Relaxed structures from a DFT study of CH2CHC adsorbed on Si-terminated ZrSi2(021) (axes c < a < b)

They can include metastable forms and reference structures, such as a clean host or a free molecule. Learned potentials proposed many of the starting structures, and made any amorphous part.

A slab (C3H3Si36Zr18), relaxed in rev-vdW-DF2 with the first 30 atoms held:
60
Lattice="9.9472 0 0 -3.7619 9.2084 0 0 0 25" pbc="T T F"
Si 2.498 0.55 6
Si 4.559 3.619 6
Si 6.621 6.689 6
Si 7.399 1.712 6.352
Si -0.487 4.781 6.352
Si 1.575 7.851 6.352
Zr 9.669 0.187 7.045
Zr 1.783 3.256 7.045
Zr 3.845 6.326 7.045
Zr 4.782 1.242 7.301
Zr 6.844 4.311 7.301
Zr -1.041 7.381 7.301
Si -0.833 2.787 7.994
Si 1.229 5.856 7.994
Si 3.291 8.926 7.994
Si 2.007 0.879 8.345
Si 4.068 3.949 8.345
Si 6.13 7.018 8.345
Si 5.917 2.707 9.291
Si -1.969 5.777 9.291
Si 0.093 8.846 9.291
Si 8.756 0.8 9.642
Si 0.871 3.869 9.642
Si 2.932 6.939 9.642
Zr 3.141 2.345 10.335
Zr 5.202 5.414 10.335
Zr -2.683 8.484 10.335
Zr 6.14 0.33 10.591
Zr 8.202 3.4 10.591
Zr 0.316 6.469 10.591
Si 0.505 1.881 11.272
Si 2.573 4.95 11.251
Si 4.64 8.024 11.283
Si 5.433 3.031 11.64
Si -2.492 6.127 11.65
Si -0.427 9.202 11.683
Si 7.237 1.79 12.613
Si -0.665 4.889 12.566
Si 1.4 7.985 12.605
Si 4.338 5.989 12.947
Si -3.559 9.086 13.008
Si 2.256 2.95 13.068
Zr 6.665 4.443 13.592
Zr -1.303 7.523 13.638
Zr 4.574 1.415 13.66
Zr 1.645 5.596 13.763
Zr -0.396 2.499 13.876
Zr 3.719 8.521 13.925
Si 3.992 4.084 14.453
Si 6 7.128 14.472
Si 1.791 1.008 14.559
Si 7.019 1.926 14.948
Si -0.832 5.052 14.905
Si 1.046 8.206 15.035
C 2.544 7.149 15.408
C 2.535 5.975 16.14
C 3.636 4.956 16.199
H 4.607 5.425 16.438
H 1.662 5.735 16.767
H 3.424 4.176 16.944

A slab (C3H3Si36Zr18), relaxed in rev-vdW-DF2 with the first 30 atoms held:
60
Lattice="9.9472 0 0 -3.7619 9.2084 0 0 0 25" pbc="T T F"
Si 2.498 0.55 6
Si 4.559 3.619 6
Si 6.621 6.689 6
Si 7.399 1.712 6.352
Si -0.487 4.781 6.352
Si 1.575 7.851 6.352
Zr 9.669 0.187 7.045
Zr 1.783 3.256 7.045
Zr 3.845 6.326 7.045
Zr 4.782 1.242 7.301
Zr 6.844 4.311 7.301
Zr -1.041 7.381 7.301
Si -0.833 2.787 7.994
Si 1.229 5.856 7.994
Si 3.291 8.926 7.994
Si 2.007 0.879 8.345
Si 4.068 3.949 8.345
Si 6.13 7.018 8.345
Si 5.917 2.707 9.291
Si -1.969 5.777 9.291
Si 0.093 8.846 9.291
Si 8.756 0.8 9.642
Si 0.871 3.869 9.642
Si 2.932 6.939 9.642
Zr 3.141 2.345 10.335
Zr 5.202 5.414 10.335
Zr -2.683 8.484 10.335
Zr 6.14 0.33 10.591
Zr 8.202 3.4 10.591
Zr 0.316 6.469 10.591
Si 0.512 1.878 11.249
Si 2.58 4.965 11.27
Si 4.635 8.027 11.276
Si -0.394 9.169 11.642
Si 5.398 3.06 11.653
Si -2.479 6.132 11.69
Si 7.212 1.827 12.573
Si -0.652 4.904 12.597
Si 1.418 7.924 12.608
Si 2.262 2.925 12.902
Si 4.326 6.019 13.012
Si -3.565 9.08 13.089
Zr 4.6 1.369 13.587
Zr 6.598 4.458 13.657
Zr -1.252 7.57 13.666
Zr -0.432 2.513 13.755
Zr 1.667 5.435 13.916
Zr 3.726 8.635 13.878
Si 3.946 4.038 14.446
Si 1.961 1.093 14.474
Si 5.914 7.141 14.571
Si 7.046 1.973 14.916
Si 1.198 8.043 14.947
Si -0.964 5.122 15.05
C 0.383 3.93 15.367
C 1.799 2.03 16.21
C 1.41 3.495 16.172
H 1.004 1.496 16.766
H 2.735 1.873 16.771
H 1.826 4.109 16.985
